Relaxed structures from a DFT study of an adlayer of MeCp on Rh(211)

They can include metastable forms and reference structures, such as a clean host or a free molecule. Learned potentials proposed many of the starting structures, and made any amorphous part.

A slab (C24H28Rh72), relaxed in rev-vdW-DF2 with the first 36 atoms held:
124
Lattice="10.4379 0 0 -2.0876 10.227 0 0 0 27.5" pbc="T T F"
Rh 9.394 0.852 6
Rh 7.307 2.557 6
Rh 5.219 4.261 6
Rh 3.131 5.966 6
Rh 1.044 7.67 6
Rh -1.044 9.375 6
Rh 3.479 0 6.778
Rh 1.392 1.704 6.778
Rh -0.696 3.409 6.778
Rh 7.654 5.114 6.778
Rh 5.567 6.818 6.778
Rh 3.479 8.523 6.778
Rh 5.915 0.852 7.556
Rh 3.827 2.557 7.556
Rh 1.74 4.261 7.556
Rh -0.348 5.966 7.556
Rh 8.002 7.67 7.556
Rh 5.915 9.375 7.556
Rh 0 0 8.334
Rh 8.35 1.704 8.334
Rh 6.263 3.409 8.334
Rh 4.175 5.114 8.334
Rh 2.088 6.818 8.334
Rh 0 8.523 8.334
Rh 2.436 0.852 9.112
Rh 0.348 2.557 9.112
Rh 8.698 4.261 9.112
Rh 6.611 5.966 9.112
Rh 4.523 7.67 9.112
Rh 2.436 9.375 9.112
Rh 6.959 0 9.89
Rh 4.871 1.704 9.89
Rh 2.783 3.409 9.89
Rh 0.696 5.114 9.89
Rh -1.392 6.818 9.89
Rh 6.959 8.523 9.89
Rh 3.128 5.953 10.645
Rh 1.037 7.658 10.629
Rh -1.057 9.364 10.637
Rh 9.376 0.831 10.664
Rh 7.294 2.545 10.687
Rh 5.202 4.235 10.675
Rh 1.386 1.678 11.388
Rh 9.736 3.399 11.386
Rh 7.644 5.097 11.373
Rh 5.544 6.805 11.393
Rh 3.461 8.524 11.406
Rh 1.385 10.21 11.4
Rh 3.838 2.543 12.223
Rh 1.742 4.268 12.22
Rh -0.348 5.978 12.188
Rh 8 7.694 12.211
Rh 5.897 9.378 12.225
Rh 5.901 0.865 12.256
Rh 2.074 6.793 12.953
Rh -0.018 8.517 12.951
Rh 10.42 0.009 13.092
Rh 8.32 1.7 13.072
Rh 4.153 5.115 13.131
Rh 6.228 3.392 13.181
Rh 2.446 0.834 13.648
Rh 6.661 6.01 13.638
Rh 0.411 2.561 13.671
Rh 8.711 4.265 13.651
Rh 4.516 7.66 13.654
Rh 2.352 9.315 13.774
Rh 2.738 3.392 14.506
Rh 0.623 5.047 14.473
Rh 9.04 6.792 14.469
Rh 6.975 8.482 14.561
Rh 4.792 10.105 14.606
C 10.091 0.941 15.044
Rh 4.707 1.519 14.957
C 5.958 4.362 15.097
C 4.634 5.048 15.227
C 8.709 1.43 15.283
H 0.459 1.683 15.396
H 6.864 4.961 15.394
H 8.577 2.5 15.477
H 4.671 6.12 15.508
H 2.725 7.342 15.644
H 0.427 8.659 15.647
C 2.645 8.429 15.696
C 1.4 9.145 15.722
C 8.127 9.872 15.754
C 5.879 3.114 15.87
H -1.34 9.473 16.031
C 3.785 4.23 16.136
C 8.076 0.493 16.202
H 6.774 2.679 16.307
C 3.696 9.281 16.268
C 3.687 0.196 16.432
C 0.182 6.051 16.407
C 4.586 3.052 16.481
H 1.05 6.691 16.533
C 6.927 9.633 16.502
C 0.133 4.631 16.632
C -1.165 6.577 16.623
C 5.094 0.274 16.715
H 1.822 1.288 16.797
H 0.981 3.992 16.86
H 4.435 8.812 16.921
H 7.444 0.861 17.015
H -1.297 7.595 16.994
C 9.236 4.322 17.092
H 2.599 5.808 17.091
C 8.476 5.473 17.155
H 6.433 6.189 17.173
C 2.606 0.74 17.337
C 3.207 4.936 17.344
H 4.416 2.579 17.446
H 8.908 3.335 17.422
H 5.496 0.883 17.527
C 7.129 5.599 17.79
C 6.859 8.95 17.837
H 0.037 10.128 17.871
H 2.608 4.268 17.978
H 6.681 4.612 17.975
H 4.052 5.295 17.963
H 5.969 8.316 17.958
H 7.737 8.327 18.035
H 3.013 1.414 18.103
H 6.811 9.72 18.63
H 7.211 6.115 18.762

A slab (C30H35Rh72), relaxed in rev-vdW-DF2 with the first 36 atoms held:
137
Lattice="10.4379 0 0 -2.0876 10.227 0 0 0 27.5" pbc="T T F"
Rh 9.394 0.852 6
Rh 7.307 2.557 6
Rh 5.219 4.261 6
Rh 3.131 5.966 6
Rh 1.044 7.67 6
Rh -1.044 9.375 6
Rh 3.479 0 6.778
Rh 1.392 1.704 6.778
Rh -0.696 3.409 6.778
Rh 7.654 5.114 6.778
Rh 5.567 6.818 6.778
Rh 3.479 8.523 6.778
Rh 5.915 0.852 7.556
Rh 3.827 2.557 7.556
Rh 1.74 4.261 7.556
Rh -0.348 5.966 7.556
Rh 8.002 7.67 7.556
Rh 5.915 9.375 7.556
Rh 0 0 8.334
Rh 8.35 1.704 8.334
Rh 6.263 3.409 8.334
Rh 4.175 5.114 8.334
Rh 2.088 6.818 8.334
Rh 0 8.523 8.334
Rh 2.436 0.852 9.112
Rh 0.348 2.557 9.112
Rh 8.698 4.261 9.112
Rh 6.611 5.966 9.112
Rh 4.523 7.67 9.112
Rh 2.436 9.375 9.112
Rh 6.959 0 9.89
Rh 4.871 1.704 9.89
Rh 2.783 3.409 9.89
Rh 0.696 5.114 9.89
Rh -1.392 6.818 9.89
Rh 6.959 8.523 9.89
Rh 9.387 0.842 10.629
Rh 7.284 2.545 10.638
Rh 1.046 7.66 10.643
Rh -1.035 9.372 10.635
Rh 5.22 4.265 10.655
Rh 3.13 5.953 10.652
Rh 1.37 1.702 11.398
Rh 9.71 3.389 11.404
Rh 5.548 6.807 11.43
Rh 3.491 8.504 11.431
Rh 1.383 10.198 11.409
Rh 7.646 5.085 11.457
Rh 5.919 0.845 12.228
Rh 3.822 2.54 12.209
Rh 1.758 4.247 12.192
Rh -0.352 5.954 12.174
Rh 7.992 7.682 12.177
Rh 5.912 9.353 12.255
Rh 10.427 0.012 12.931
Rh 8.325 1.685 12.966
Rh 6.261 3.371 12.971
Rh 2.085 6.826 12.976
Rh 4.14 5.12 13.105
Rh 0.021 8.472 13.131
Rh 2.357 0.824 13.693
Rh 0.318 2.525 13.661
Rh 2.477 9.387 13.697
Rh 6.589 5.944 13.772
Rh 8.641 4.203 13.856
Rh 4.499 7.676 13.926
Rh 0.673 5.138 14.409
Rh 8.998 6.732 14.412
Rh 4.821 1.669 14.494
Rh 2.717 3.292 14.518
Rh 6.967 0.11 14.551
Rh 7.156 8.67 14.563
C 4.196 5.141 15.221
C 0.143 8.727 15.282
C 5.64 4.946 15.434
C -0.466 10.073 15.374
H -0.348 2.233 15.482
H 1.217 8.654 15.512
C 9.747 3.3 15.609
H 6.047 3.959 15.626
C 3.883 6.527 15.664
H 3.569 4.406 15.805
C -1.893 9.836 15.784
H 7.608 2.757 15.932
C 6.207 6.179 15.872
H 1.74 6.385 15.877
C 5.129 7.162 15.988
C -0.742 7.798 16.012
C 8.39 3.503 16.072
H 2.122 0.437 16.155
H 10.068 0.439 16.208
H 5.904 9.673 16.192
C 0.146 4.263 16.325
H 4.152 0.827 16.381
H 7.143 6.262 16.412
C 2.627 6.743 16.445
C 8.482 8.54 16.406
H 1.741 2.032 16.524
H 1.195 4.077 16.513
C 4.026 1.912 16.575
C 7.311 0.16 16.748
H -0.307 7.078 16.709
H 2.451 7.786 16.719
H 5.18 7.99 16.69
C 2.692 2.504 16.76
H 3.338 9.209 17.138
C 8.464 4.392 17.217
C -0.68 4.864 17.324
H 2.68 6.148 17.377
H 9.003 1.492 17.502
C 4.873 2.536 17.544
C 4.129 9.833 17.536
C 8.06 0.987 17.695
H 5.929 2.315 17.662
C 7.86 8.288 17.754
C 2.794 3.389 17.861
H 6.444 4.783 17.907
H 6.887 8.776 17.889
H 7.764 7.219 17.981
H -0.324 5.524 18.117
C 4.117 3.418 18.337
H 1.963 3.913 18.334
C 7.442 4.548 18.289
H 8.537 8.715 18.518
C 6.277 0.075 18.829
H 7.354 3.599 18.842
C 7.452 0.913 18.928
H 7.74 5.324 19.01
H 4.793 5.248 19.296
C 4.531 4.205 19.544
H 2.476 9.277 19.634
H 7.812 1.382 19.846
C 3.196 10.06 19.918
H 4.706 0.748 20.14
H 5.397 3.76 20.051
H 3.701 4.249 20.265
H 3.685 9.751 20.856

A slab (C30H35Rh72), relaxed in rev-vdW-DF2 with the first 36 atoms held:
137
Lattice="10.4379 0 0 -2.0876 10.227 0 0 0 27.5" pbc="T T F"
Rh 9.394 0.852 6
Rh 7.307 2.557 6
Rh 5.219 4.261 6
Rh 3.131 5.966 6
Rh 1.044 7.67 6
Rh -1.044 9.375 6
Rh 3.479 0 6.778
Rh 1.392 1.704 6.778
Rh -0.696 3.409 6.778
Rh 7.654 5.114 6.778
Rh 5.567 6.818 6.778
Rh 3.479 8.523 6.778
Rh 5.915 0.852 7.556
Rh 3.827 2.557 7.556
Rh 1.74 4.261 7.556
Rh -0.348 5.966 7.556
Rh 8.002 7.67 7.556
Rh 5.915 9.375 7.556
Rh 0 0 8.334
Rh 8.35 1.704 8.334
Rh 6.263 3.409 8.334
Rh 4.175 5.114 8.334
Rh 2.088 6.818 8.334
Rh 0 8.523 8.334
Rh 2.436 0.852 9.112
Rh 0.348 2.557 9.112
Rh 8.698 4.261 9.112
Rh 6.611 5.966 9.112
Rh 4.523 7.67 9.112
Rh 2.436 9.375 9.112
Rh 6.959 0 9.89
Rh 4.871 1.704 9.89
Rh 2.783 3.409 9.89
Rh 0.696 5.114 9.89
Rh -1.392 6.818 9.89
Rh 6.959 8.523 9.89
Rh 9.392 0.848 10.639
Rh 7.309 2.561 10.642
Rh 5.219 4.253 10.632
Rh 3.125 5.963 10.632
Rh 1.04 7.672 10.647
Rh -1.047 9.369 10.647
Rh 1.382 1.688 11.429
Rh 9.735 3.391 11.434
Rh 5.55 6.799 11.428
Rh 3.477 8.505 11.445
Rh 1.384 10.21 11.436
Rh 7.642 5.098 11.451
Rh 5.913 0.843 12.2
Rh 3.815 2.54 12.21
Rh 1.733 4.257 12.208
Rh -0.342 5.961 12.179
Rh 7.986 7.673 12.193
Rh 5.896 9.365 12.201
Rh 4.16 5.099 12.931
Rh 10.426 0.03 12.984
Rh 8.339 1.681 12.97
Rh 6.262 3.414 12.974
Rh 2.087 6.793 12.977
Rh 0.003 8.534 13.059
Rh 2.422 0.865 13.825
Rh 0.362 2.56 13.771
Rh 8.639 4.216 13.823
Rh 6.563 5.979 13.794
Rh 4.48 7.608 13.826
Rh 2.47 9.37 13.792
Rh 4.93 1.764 14.434
Rh 8.986 6.783 14.41
Rh 6.999 8.582 14.444
Rh 2.847 3.44 14.485
Rh 0.674 5.116 14.509
Rh 4.887 10.221 14.474
C 0.296 8.899 15.085
H 3.424 5.774 15.324
H -0.476 7.992 15.298
H 5.769 4.785 15.471
H 1.999 7.582 15.625
H 8.068 2.198 15.681
C 8.828 2.982 15.662
C 1.612 8.602 15.673
H 0.816 0.071 15.779
C -0.179 2.709 15.821
C 5.618 5.833 15.81
C 4.239 6.337 15.807
C -0.207 10.078 15.801
C 8.575 4.356 15.973
H 0.129 1.753 16.25
H 4.798 1.305 16.348
C 0.412 3.973 16.311
H 7.608 4.694 16.316
C -0.593 4.991 16.396
H 6.871 8.209 16.369
H 2.483 2.388 16.463
C 4.7 2.426 16.457
H 4.398 9.025 16.453
C 6.614 9.303 16.479
C 3.368 3.018 16.607
C 5.217 9.742 16.576
H 1.293 4.005 16.938
C 1.704 9.391 16.877
C 0.601 10.215 16.999
C 6.188 6.287 17.052
C 4.032 6.967 17.06
H -1.169 6.962 17.16
C 5.53 3.041 17.432
C -0.521 6.106 17.41
H 7.21 6.14 17.396
H 3.079 7.335 17.434
C 7.346 10.061 17.42
H 0.507 6.486 17.508
C 7.266 0.501 17.601
H 6.599 2.886 17.555
H 2.494 9.317 17.626
C 3.448 3.905 17.729
H 8.396 9.923 17.657
C 5.226 6.965 17.806
H 6.359 0.943 18.003
C 8.559 0.722 18.094
H 1.543 1.457 18.137
H 2.631 4.474 18.175
C 2.336 0.71 18.268
C 4.741 3.856 18.265
H -0.839 5.726 18.401
H 3.212 1.221 18.698
H 9.366 2.634 18.681
H 5.572 8.702 19.024
H -0.108 10.21 19.019
C 8.951 1.717 19.14
C 5.431 7.616 19.136
H 6.199 4.817 19.541
C 5.183 4.398 19.586
H 6.317 7.218 19.651
H 9.726 1.318 19.813
H 8.087 2.019 19.751
H 4.558 7.47 19.792
H 4.503 5.173 19.96
H 5.201 3.586 20.333

A slab (C30H35Rh72), relaxed in rev-vdW-DF2 with the first 36 atoms held:
137
Lattice="10.4379 0 0 -2.0876 10.227 0 0 0 27.5" pbc="T T F"
Rh 9.394 0.852 6
Rh 7.307 2.557 6
Rh 5.219 4.261 6
Rh 3.131 5.966 6
Rh 1.044 7.67 6
Rh -1.044 9.375 6
Rh 3.479 0 6.778
Rh 1.392 1.704 6.778
Rh -0.696 3.409 6.778
Rh 7.654 5.114 6.778
Rh 5.567 6.818 6.778
Rh 3.479 8.523 6.778
Rh 5.915 0.852 7.556
Rh 3.827 2.557 7.556
Rh 1.74 4.261 7.556
Rh -0.348 5.966 7.556
Rh 8.002 7.67 7.556
Rh 5.915 9.375 7.556
Rh 0 0 8.334
Rh 8.35 1.704 8.334
Rh 6.263 3.409 8.334
Rh 4.175 5.114 8.334
Rh 2.088 6.818 8.334
Rh 0 8.523 8.334
Rh 2.436 0.852 9.112
Rh 0.348 2.557 9.112
Rh 8.698 4.261 9.112
Rh 6.611 5.966 9.112
Rh 4.523 7.67 9.112
Rh 2.436 9.375 9.112
Rh 6.959 0 9.89
Rh 4.871 1.704 9.89
Rh 2.783 3.409 9.89
Rh 0.696 5.114 9.89
Rh -1.392 6.818 9.89
Rh 6.959 8.523 9.89
Rh 9.394 0.841 10.649
Rh 7.289 2.544 10.637
Rh 1.041 7.662 10.644
Rh 5.221 4.268 10.653
Rh 3.13 5.953 10.652
Rh -1.045 9.376 10.664
Rh 1.363 1.693 11.401
Rh 9.713 3.39 11.395
Rh 7.646 5.088 11.45
Rh 5.549 6.804 11.429
Rh 3.488 8.497 11.429
Rh 1.381 10.198 11.392
Rh 5.912 0.846 12.217
Rh 3.831 2.551 12.201
Rh 1.757 4.254 12.196
Rh -0.351 5.955 12.179
Rh 8.005 7.674 12.17
Rh 5.904 9.391 12.209
Rh 8.334 1.692 12.972
Rh 6.266 3.37 12.966
Rh 2.07 6.824 12.972
Rh 4.143 5.116 13.11
Rh 0.01 8.477 13.153
Rh 8.319 10.202 13.194
Rh 0.332 2.552 13.637
Rh 2.422 0.841 13.665
Rh 2.461 9.384 13.686
Rh 8.65 4.219 13.847
Rh 6.603 5.883 13.776
Rh 4.439 7.674 13.886
Rh 0.679 5.157 14.426
Rh 6.902 8.411 14.437
Rh 6.953 0.121 14.53
Rh 4.843 1.688 14.489
Rh 2.736 3.311 14.517
Rh 9.004 6.745 14.469
C 4.251 5.185 15.232
C 0.077 8.755 15.288
H -0.367 2.284 15.42
C -1.82 10.15 15.399
C -0.327 10.181 15.367
C 5.69 4.981 15.472
C 9.728 3.337 15.576
H 1.1 8.528 15.605
H 6.081 3.992 15.683
C 3.946 6.581 15.653
H 10.165 0.759 15.835
H 3.605 4.462 15.8
H 7.593 2.775 15.915
C 6.264 6.213 15.923
H 1.811 6.414 15.9
C 5.198 7.208 16.01
C -0.983 8.007 16.03
C 8.228 8.848 15.965
C 8.386 3.5 16.095
H 5.86 9.666 16.148
H 2.232 0.459 16.22
C 0.155 4.225 16.346
H 4.224 0.876 16.384
C 2.699 6.806 16.443
H 1.811 2.071 16.52
H 1.213 4.031 16.47
H 7.191 6.295 16.488
C 4.091 1.958 16.592
C 7.335 0.172 16.737
C 2.757 2.555 16.749
H 2.52 7.858 16.671
H 5.226 8.021 16.733
H 7.593 8.845 16.865
H 3.313 9.319 17.185
C 8.489 4.322 17.276
H 9.13 1.39 17.435
C -0.633 4.732 17.409
H 2.771 6.254 17.4
H 0.327 7.086 17.52
C -0.597 7.667 17.454
C 4.924 2.574 17.573
C 4.153 9.896 17.556
C 8.166 0.942 17.662
H 5.975 2.342 17.714
C 2.847 3.449 17.848
H 6.47 4.705 17.943
H -1.402 7.146 17.991
H -0.427 8.629 17.978
H 2.013 3.985 18.3
C 7.471 4.528 18.343
H -0.246 5.276 18.266
C 4.158 3.465 18.351
C 6.373 0.119 18.85
C 7.596 0.892 18.915
H 7.408 3.628 18.976
H 7.745 5.375 18.993
H 4.842 5.283 19.329
C 4.552 4.245 19.57
H 2.525 9.438 19.69
H 8.015 1.328 19.824
C 3.324 10.139 19.974
H 5.394 3.784 20.102
H 4.93 0.861 20.27
H 3.702 4.306 20.266
H 3.825 9.74 20.872

A slab (C36H42Rh72), relaxed in rev-vdW-DF2 with the first 36 atoms held:
150
Lattice="10.4379 0 0 -2.0876 10.227 0 0 0 27.5" pbc="T T F"
Rh 9.394 0.852 6
Rh 7.307 2.557 6
Rh 5.219 4.261 6
Rh 3.131 5.966 6
Rh 1.044 7.67 6
Rh -1.044 9.375 6
Rh 3.479 0 6.778
Rh 1.392 1.704 6.778
Rh -0.696 3.409 6.778
Rh 7.654 5.114 6.778
Rh 5.567 6.818 6.778
Rh 3.479 8.523 6.778
Rh 5.915 0.852 7.556
Rh 3.827 2.557 7.556
Rh 1.74 4.261 7.556
Rh -0.348 5.966 7.556
Rh 8.002 7.67 7.556
Rh 5.915 9.375 7.556
Rh 0 0 8.334
Rh 8.35 1.704 8.334
Rh 6.263 3.409 8.334
Rh 4.175 5.114 8.334
Rh 2.088 6.818 8.334
Rh 0 8.523 8.334
Rh 2.436 0.852 9.112
Rh 0.348 2.557 9.112
Rh 8.698 4.261 9.112
Rh 6.611 5.966 9.112
Rh 4.523 7.67 9.112
Rh 2.436 9.375 9.112
Rh 6.959 0 9.89
Rh 4.871 1.704 9.89
Rh 2.783 3.409 9.89
Rh 0.696 5.114 9.89
Rh -1.392 6.818 9.89
Rh 6.959 8.523 9.89
Rh 7.302 2.557 10.634
Rh 5.218 4.252 10.621
Rh 3.13 5.968 10.619
Rh -1.045 9.365 10.646
Rh 9.382 0.85 10.656
Rh 1.031 7.668 10.65
Rh 1.387 1.685 11.43
Rh 9.736 3.398 11.429
Rh 5.555 6.793 11.431
Rh 3.478 8.503 11.432
Rh 1.384 10.209 11.434
Rh 7.641 5.1 11.451
Rh 5.903 0.852 12.208
Rh 3.813 2.534 12.201
Rh 1.725 4.266 12.19
Rh -0.362 5.952 12.213
Rh 7.976 7.662 12.212
Rh 5.907 9.359 12.21
Rh 4.154 5.089 12.917
Rh 8.341 1.708 12.995
Rh 6.241 3.426 12.953
Rh 2.099 6.809 12.951
Rh -0.005 8.526 13.048
Rh -2.084 10.226 12.96
Rh 0.392 2.561 13.759
Rh 6.566 5.942 13.825
Rh 4.488 7.589 13.803
Rh 2.469 9.369 13.759
Rh 2.42 0.832 13.85
Rh 8.652 4.219 13.857
Rh 4.914 1.772 14.455
Rh 2.81 3.438 14.454
Rh 0.74 5.169 14.453
Rh 8.996 6.755 14.465
Rh 6.974 8.558 14.456
Rh 4.832 10.156 14.479
H 7.68 1.595 14.946
C 8.541 2.394 15.104
H -0.384 8.169 15.065
C 0.392 9.064 15.131
H 3.346 5.915 15.292
H 10.009 0.831 15.405
H 5.46 4.512 15.384
C 9.848 1.902 15.552
H 2.027 7.643 15.587
C 5.521 5.556 15.742
C 1.698 8.679 15.679
C 4.261 6.326 15.754
H 0.892 0.093 16.048
C -0.141 10.085 16.008
C 8.089 3.339 16.091
H 7.057 3.663 16.161
H 4.674 1.254 16.315
H 2.233 2.159 16.258
H 0.52 4.625 16.331
H 8.55 5.543 16.303
H 6.705 8.036 16.325
H 4.289 9.02 16.338
C 4.426 2.332 16.539
C 3.054 2.85 16.494
C -1.069 6.235 16.529
C 6.516 9.136 16.514
C 0.293 5.701 16.569
C 5.146 9.647 16.604
C -0.365 2.486 16.85
C 1.819 9.372 16.937
C 6.137 5.816 17.017
C 4.184 6.948 17.023
C 9.016 3.308 17.197
C 0.708 10.153 17.172
H 7.062 5.388 17.381
H 3.33 7.497 17.401
H 0.471 2.253 17.509
C 2.91 3.71 17.63
C -1.193 7.123 17.647
C 7.232 9.741 17.575
C 7.178 0.272 17.744
C 5.043 2.918 17.664
C 0.928 6.295 17.676
H 2.623 9.251 17.663
C 5.336 6.663 17.783
H 8.282 9.582 17.804
H 6.068 2.749 17.988
H 1.975 4.159 17.951
H 1.946 6.107 18.005
H 8.321 7.599 17.961
H 6.276 0.734 18.139
C 8.44 0.296 18.355
H 2.306 1.636 18.434
C 4.095 3.708 18.362
C 0.005 7.125 18.362
C 2.483 0.554 18.492
H 8.813 5.014 18.537
C 8.828 3.915 18.552
H 1.581 0.101 18.935
H 7.878 3.584 19.004
H 5.98 8.221 19.106
H 3.313 0.398 19.196
H 9.643 3.611 19.223
C 5.63 7.179 19.155
C 8.776 0.854 19.702
H 9.736 1.391 19.7
C 4.277 4.256 19.741
H 6.412 6.585 19.652
C 0.253 7.714 19.714
H 1.163 8.334 19.736
H 4.732 7.171 19.791
H 5.317 4.552 19.934
H 3.629 5.124 19.926
H 7.999 1.537 20.071
H -0.591 8.332 20.053
H 8.87 0.037 20.438
H 4.014 3.488 20.49
H 0.396 6.912 20.458

A slab (C36H42Rh72), relaxed in rev-vdW-DF2 with the first 36 atoms held:
150
Lattice="10.4379 0 0 -2.0876 10.227 0 0 0 27.5" pbc="T T F"
Rh 9.394 0.852 6
Rh 7.307 2.557 6
Rh 5.219 4.261 6
Rh 3.131 5.966 6
Rh 1.044 7.67 6
Rh -1.044 9.375 6
Rh 3.479 0 6.778
Rh 1.392 1.704 6.778
Rh -0.696 3.409 6.778
Rh 7.654 5.114 6.778
Rh 5.567 6.818 6.778
Rh 3.479 8.523 6.778
Rh 5.915 0.852 7.556
Rh 3.827 2.557 7.556
Rh 1.74 4.261 7.556
Rh -0.348 5.966 7.556
Rh 8.002 7.67 7.556
Rh 5.915 9.375 7.556
Rh 0 0 8.334
Rh 8.35 1.704 8.334
Rh 6.263 3.409 8.334
Rh 4.175 5.114 8.334
Rh 2.088 6.818 8.334
Rh 0 8.523 8.334
Rh 2.436 0.852 9.112
Rh 0.348 2.557 9.112
Rh 8.698 4.261 9.112
Rh 6.611 5.966 9.112
Rh 4.523 7.67 9.112
Rh 2.436 9.375 9.112
Rh 6.959 0 9.89
Rh 4.871 1.704 9.89
Rh 2.783 3.409 9.89
Rh 0.696 5.114 9.89
Rh -1.392 6.818 9.89
Rh 6.959 8.523 9.89
Rh 7.304 2.549 10.649
Rh 5.22 4.253 10.627
Rh 3.128 5.97 10.626
Rh 1.04 7.663 10.63
Rh -1.049 9.374 10.627
Rh 9.382 0.851 10.656
Rh 1.39 1.685 11.434
Rh 9.736 3.394 11.432
Rh 7.643 5.099 11.447
Rh 5.555 6.8 11.431
Rh 1.381 10.201 11.433
Rh 3.467 8.509 11.452
Rh 5.891 0.843 12.218
Rh 3.817 2.534 12.2
Rh 1.733 4.267 12.199
Rh -0.363 5.945 12.206
Rh 7.975 7.666 12.201
Rh 5.901 9.365 12.213
Rh 4.167 5.089 12.914
Rh -0.015 8.502 12.928
Rh 8.35 1.717 13.038
Rh 6.25 3.42 12.966
Rh 2.085 6.827 12.962
Rh -2.077 10.219 12.963
Rh 2.409 0.783 13.813
Rh 0.404 2.572 13.76
Rh 6.603 5.967 13.808
Rh 4.481 7.591 13.806
Rh 2.413 9.358 13.828
Rh 8.676 4.252 13.859
Rh 4.901 1.76 14.456
Rh 2.803 3.417 14.464
Rh 0.759 5.197 14.458
Rh -1.367 6.847 14.455
Rh 6.99 8.575 14.457
Rh 4.824 10.155 14.477
H 7.858 1.452 15.024
C 8.657 2.332 15.114
H 3.35 5.752 15.182
H -0.712 9.149 15.222
H 5.549 4.497 15.357
H -0.171 0.886 15.546
H 1.557 7.979 15.521
C 9.971 1.935 15.639
C 4.238 6.248 15.62
C 5.538 5.55 15.686
C 0.136 9.692 15.683
C 1.453 9.038 15.822
C 8.132 3.342 16.01
H 7.079 3.601 16.04
H 8.589 5.606 16.247
H 4.644 1.271 16.315
H 2.226 2.232 16.303
H 0.573 4.692 16.336
H 6.764 8.044 16.342
H 4.355 8.971 16.34
C 4.443 2.371 16.502
C 3.072 2.888 16.549
C -1.034 6.306 16.489
C 6.554 9.133 16.548
C 0.325 5.765 16.574
C 5.185 9.65 16.569
C 1.995 0.17 16.892
C -0.326 2.617 16.901
C 4.077 6.909 16.859
C 6.086 5.885 16.971
H 1.083 0.694 17.141
C 1.938 9.442 17.115
C 9.005 3.397 17.163
H 3.164 7.409 17.16
H 7.024 5.518 17.374
H 0.491 2.488 17.611
C 5.129 2.96 17.589
C -1.197 7.174 17.618
H 2.881 9.171 17.577
C 7.229 9.747 17.624
C 7.184 0.316 17.681
C 2.989 3.73 17.698
C 0.916 6.335 17.716
C 5.207 6.713 17.677
C 3.085 0.015 17.765
H 6.17 2.789 17.85
H 8.305 7.64 17.908
H 8.253 9.558 17.925
H 6.273 0.798 18.027
H 2.074 4.176 18.079
H 1.913 6.125 18.094
C 8.418 0.348 18.338
C 4.226 3.736 18.351
C -0.033 7.156 18.38
C 8.741 4.021 18.497
H 8.7 5.119 18.472
H 7.785 3.669 18.917
C 5.399 7.291 19.043
H 5.527 8.382 18.99
C 3.196 0.598 19.137
H 3.216 1.696 19.093
H 9.537 3.746 19.204
H 6.285 6.87 19.541
H 4.11 0.258 19.647
C 8.717 0.947 19.676
H 9.67 1.499 19.678
C 4.498 4.255 19.726
H 4.524 7.102 19.684
H 2.333 0.317 19.761
H 5.508 4.678 19.819
C 0.141 7.71 19.757
H 1.13 8.17 19.896
H 7.923 1.627 20.011
H 3.769 5.021 20.027
H -0.628 8.459 19.995
H 8.81 0.15 20.435
H 4.426 3.431 20.458
H 0.054 6.901 20.504
